Relaxed structures: Fm-3m NaH(100) on P63/mmc WSe2(0001)

5 cells of NaH(100) on 6 of WSe2(0001), with [011] along [11-20]; the film is strained by +1.9% and −2.0% in the plane and +0.1% along its normal. The learned potential PET-MAD placed the film on the substrate, for up to three pairs of terminations. DFT then relaxed up to 6 Å on each side of the interface, with the rest of the substrate held and the rest of the film rigid, and the same atoms of each slab alone.

The interface (40 H, 40 Na, 48 Se and 24 W atoms), relaxed in r2SCAN+rVV10:
152
Lattice="3.2993 0 0 0 17.1438 0 0 0 56" pbc="T T F"
Se 1.656 0.946 6.584
Se 0.006 3.803 6.584
Se 1.656 6.66 6.584
Se 0.006 9.517 6.584
Se 1.656 12.375 6.584
Se 0.006 15.232 6.584
W 0.004 1.898 8.247
W 1.653 4.755 8.247
W 0.004 7.613 8.247
W 1.653 10.47 8.247
W 0.004 13.327 8.247
W 1.653 16.185 8.247
Se 1.653 0.945 9.908
Se 0.004 3.802 9.908
Se 1.653 6.66 9.908
Se 0.004 9.517 9.908
Se 1.653 12.374 9.908
Se 0.004 15.232 9.908
Se 0 1.905 13.224
Se 1.65 4.762 13.224
Se 0 7.619 13.224
Se 1.65 10.477 13.224
Se 0 13.334 13.224
Se 1.65 16.191 13.224
W 1.65 0.952 14.89
W 0 3.81 14.89
W 1.65 6.667 14.89
W 0 9.524 14.89
W 1.65 12.382 14.89
W 0 15.239 14.89
Se 0 1.905 16.556
Se 1.65 4.762 16.556
Se 0 7.619 16.556
Se 1.65 10.477 16.556
Se 0 13.334 16.556
Se 1.65 16.191 16.556
Se 1.65 0.952 19.766
Se 0 3.81 19.766
Se 1.65 6.667 19.766
Se 0 9.524 19.766
Se 1.65 12.382 19.766
Se 0 15.239 19.766
W 0 1.905 21.432
W 1.65 4.762 21.432
W 0 7.619 21.432
W 1.65 10.477 21.432
W 0 13.334 21.432
W 1.65 16.191 21.432
Se 1.65 0.952 23.098
Se 0 3.81 23.098
Se 1.65 6.667 23.098
Se 0 9.524 23.098
Se 1.65 12.382 23.098
Se 0 15.239 23.098
Se 3.291 1.91 26.302
Se 1.642 4.78 26.282
Se 3.291 7.647 26.299
Se 1.642 10.503 26.332
Se 1.641 16.195 26.338
Se 3.291 13.351 26.354
W 3.291 3.828 27.947
W 1.641 0.975 27.978
W 1.642 6.68 27.954
W 3.291 9.535 27.986
W 1.641 12.394 28.016
W 3.291 15.259 28.015
Se 3.291 1.938 29.637
Se 1.642 4.776 29.613
Se 3.291 7.614 29.633
Se 1.641 10.475 29.664
Se 3.291 13.35 29.682
Se 1.641 16.234 29.67
H 1.63 1.38 32.777
Na 3.278 3.1 32.828
Na 3.278 6.545 32.834
H 1.629 8.264 32.784
Na 3.279 9.98 32.822
H 1.628 11.694 32.821
H 1.628 15.089 32.829
Na 3.279 16.807 32.809
H 1.627 4.824 32.86
Na 3.278 13.393 32.853
Na 1.629 1.386 35.209
H 3.279 3.097 35.2
Na 1.629 4.821 35.218
H 3.278 6.548 35.2
Na 1.629 8.257 35.212
H 3.279 9.965 35.195
Na 1.629 11.68 35.219
H 3.278 13.391 35.212
Na 1.628 15.108 35.217
H 3.279 16.823 35.194
H 1.629 1.393 37.601
Na 3.278 3.107 37.601
H 1.629 4.821 37.601
Na 3.278 6.536 37.601
H 1.629 8.25 37.601
Na 3.278 9.965 37.601
H 1.629 11.679 37.601
Na 3.278 13.393 37.601
H 1.629 15.108 37.601
Na 3.278 16.822 37.601
Na 1.629 1.393 39.983
H 3.278 3.107 39.983
Na 1.629 4.821 39.983
H 3.278 6.536 39.983
Na 1.629 8.25 39.983
H 3.278 9.965 39.983
Na 1.629 11.679 39.983
H 3.278 13.393 39.983
Na 1.629 15.108 39.983
H 3.278 16.822 39.983
H 1.629 1.393 42.366
Na 3.278 3.107 42.366
H 1.629 4.821 42.366
Na 3.278 6.536 42.366
H 1.629 8.25 42.366
Na 3.278 9.965 42.366
H 1.629 11.679 42.366
Na 3.278 13.393 42.366
H 1.629 15.108 42.366
Na 3.278 16.822 42.366
Na 1.629 1.393 44.748
H 3.278 3.107 44.748
Na 1.629 4.821 44.748
H 3.278 6.536 44.748
Na 1.629 8.25 44.748
H 3.278 9.965 44.748
Na 1.629 11.679 44.748
H 3.278 13.393 44.748
Na 1.629 15.108 44.748
H 3.278 16.822 44.748
H 1.632 1.4 47.116
Na 3.288 3.114 47.122
H 1.632 4.829 47.116
Na 3.288 6.542 47.122
H 1.632 8.257 47.116
Na 3.288 9.971 47.122
H 1.632 11.686 47.116
Na 3.288 13.4 47.122
H 1.632 15.115 47.116
Na 3.288 16.829 47.122
Na 1.631 1.393 49.491
H 3.276 3.112 49.512
Na 1.631 4.822 49.491
H 3.276 6.541 49.512
Na 1.631 8.251 49.491
H 3.276 9.969 49.512
Na 1.631 11.68 49.491
H 3.276 13.398 49.512
Na 1.631 15.108 49.491
H 3.276 16.827 49.512

The strained slab of Fm-3m NaH(100) alone (40 H and 40 Na atoms), relaxed in r2SCAN+rVV10:
80
Lattice="3.2993 0 0 0 17.1438 0 0 0 30.24" pbc="T T F"
H 1.628 1.394 6.796
Na 3.282 3.105 6.801
H 1.626 4.824 6.783
Na 3.281 6.533 6.806
H 1.628 8.254 6.797
Na 3.285 9.96 6.806
H 1.631 11.68 6.795
Na 3.285 13.391 6.811
H 1.629 15.113 6.792
Na 3.283 16.82 6.804
Na 1.632 1.387 9.183
H 3.277 3.111 9.183
Na 1.631 4.816 9.182
H 3.277 6.535 9.184
Na 1.631 8.248 9.185
H 3.279 9.965 9.187
Na 1.635 11.673 9.179
H 3.28 13.396 9.182
Na 1.631 15.108 9.184
H 3.279 16.823 9.186
H 1.629 1.39 11.546
Na 3.278 3.105 11.546
H 1.629 4.819 11.546
Na 3.278 6.533 11.546
H 1.629 8.248 11.546
Na 3.278 9.962 11.546
H 1.629 11.676 11.546
Na 3.278 13.391 11.546
H 1.629 15.105 11.546
Na 3.278 16.82 11.546
Na 1.629 1.39 13.928
H 3.278 3.105 13.928
Na 1.629 4.819 13.928
H 3.278 6.533 13.928
Na 1.629 8.248 13.928
H 3.278 9.962 13.928
Na 1.629 11.676 13.928
H 3.278 13.391 13.928
Na 1.629 15.105 13.928
H 3.278 16.82 13.928
H 1.629 1.39 16.311
Na 3.278 3.105 16.311
H 1.629 4.819 16.311
Na 3.278 6.533 16.311
H 1.629 8.248 16.311
Na 3.278 9.962 16.311
H 1.629 11.676 16.311
Na 3.278 13.391 16.311
H 1.629 15.105 16.311
Na 3.278 16.82 16.311
Na 1.629 1.39 18.693
H 3.278 3.105 18.693
Na 1.629 4.819 18.693
H 3.278 6.533 18.693
Na 1.629 8.248 18.693
H 3.278 9.962 18.693
Na 1.629 11.676 18.693
H 3.278 13.391 18.693
Na 1.629 15.105 18.693
H 3.278 16.82 18.693
H 1.632 1.397 21.061
Na 3.288 3.111 21.067
H 1.632 4.826 21.061
Na 3.288 6.54 21.067
H 1.632 8.255 21.061
Na 3.288 9.969 21.067
H 1.632 11.684 21.061
Na 3.288 13.398 21.067
H 1.632 15.112 21.061
Na 3.288 16.826 21.067
Na 1.631 1.391 23.436
Na 1.631 4.82 23.436
Na 1.631 8.248 23.436
Na 1.631 11.677 23.436
Na 1.631 15.106 23.436
H 3.276 3.11 23.457
H 3.276 6.538 23.457
H 3.276 9.967 23.457
H 3.276 13.396 23.457
H 3.276 16.824 23.457
